Relaxed structures from a DFT study of these cases:
- bulk tetragonal (P4mm) PbTiO3; at -3% biaxial strain in its (001) plane
- bulk fcc Pt; stress-free
- a shorted capacitor of tetragonal (P4mm) PbTiO3 (001) between Pt(001) electrodes; 17 cation planes thick, ending in TiO2, at -3% biaxial strain, fcc Pt strained to fit the film, abrupt single-domain model

They can include metastable forms, forms that only their symmetry keeps from distorting, and reference structures, such as a clean host or a free molecule. Many lattices were held, and may come from another functional. Learned potentials proposed many of the starting structures, and made any amorphous part.

The film's bulk crystal (PbTiO3), relaxed in r2SCAN+rVV10 with the lattice of its (001) plane held:
{"group": "P4mm", "cell": {"a": 3.762, "c": 4.567}, "sites": [["O", "1b", 0.5, 0.5, 0.8644], ["O", "2c", 0, 0.5, 0.3723], ["Pb", "1a", 0, 0, 0.02], ["Ti", "1b", 0.5, 0.5, 0.481]]}

A periodic stack of film and electrode (26 O, 8 Pb, 10 Pt and 9 Ti atoms), relaxed in r2SCAN+rVV10 with its third lattice vector free:
53
Lattice="3.7622 0 0 0 3.7622 0 0 0 49.8807" pbc="T T T"
Pb 0 0 0.068
O 1.881 0 1.67
O 0 1.881 1.67
Ti 1.881 1.881 2.173
O 1.881 1.881 3.921
Pb 0 0 4.655
O 1.881 0 6.259
O 0 1.881 6.259
Ti 1.881 1.881 6.765
O 1.881 1.881 8.513
Pb 0 0 9.242
O 1.881 0 10.844
O 0 1.881 10.844
Ti 1.881 1.881 11.348
O 1.881 1.881 13.096
Pb 0 0 13.831
O 1.881 0 15.435
O 0 1.881 15.435
Ti 1.881 1.881 15.941
O 1.881 1.881 17.689
Pb 0 0 18.418
O 1.881 0 20.019
O 0 1.881 20.019
Ti 1.881 1.881 20.523
O 1.881 1.881 22.271
Pb 0 0 23.004
O 1.881 0 24.608
O 0 1.881 24.608
Ti 1.881 1.881 25.114
O 1.881 1.881 26.861
Pb 0 0 27.591
O 1.881 0 29.191
O 0 1.881 29.191
Ti 1.881 1.881 29.695
O 1.881 1.881 31.442
Pb 0 0 32.193
O 1.881 0 33.782
O 0 1.881 33.782
Ti 1.881 1.881 34.391
Pt 1.881 0 36.58
Pt 0 1.881 36.58
Pt 0 0 38.666
Pt 1.881 1.881 38.673
Pt 1.881 0 40.766
Pt 0 1.881 40.766
Pt 0 0 42.865
Pt 1.881 1.881 42.862
Pt 1.881 0 44.975
Pt 0 1.881 44.975
O 1.881 0 47.02
O 0 1.881 47.02
Ti 1.881 1.881 47.473
O 1.881 1.881 49.226
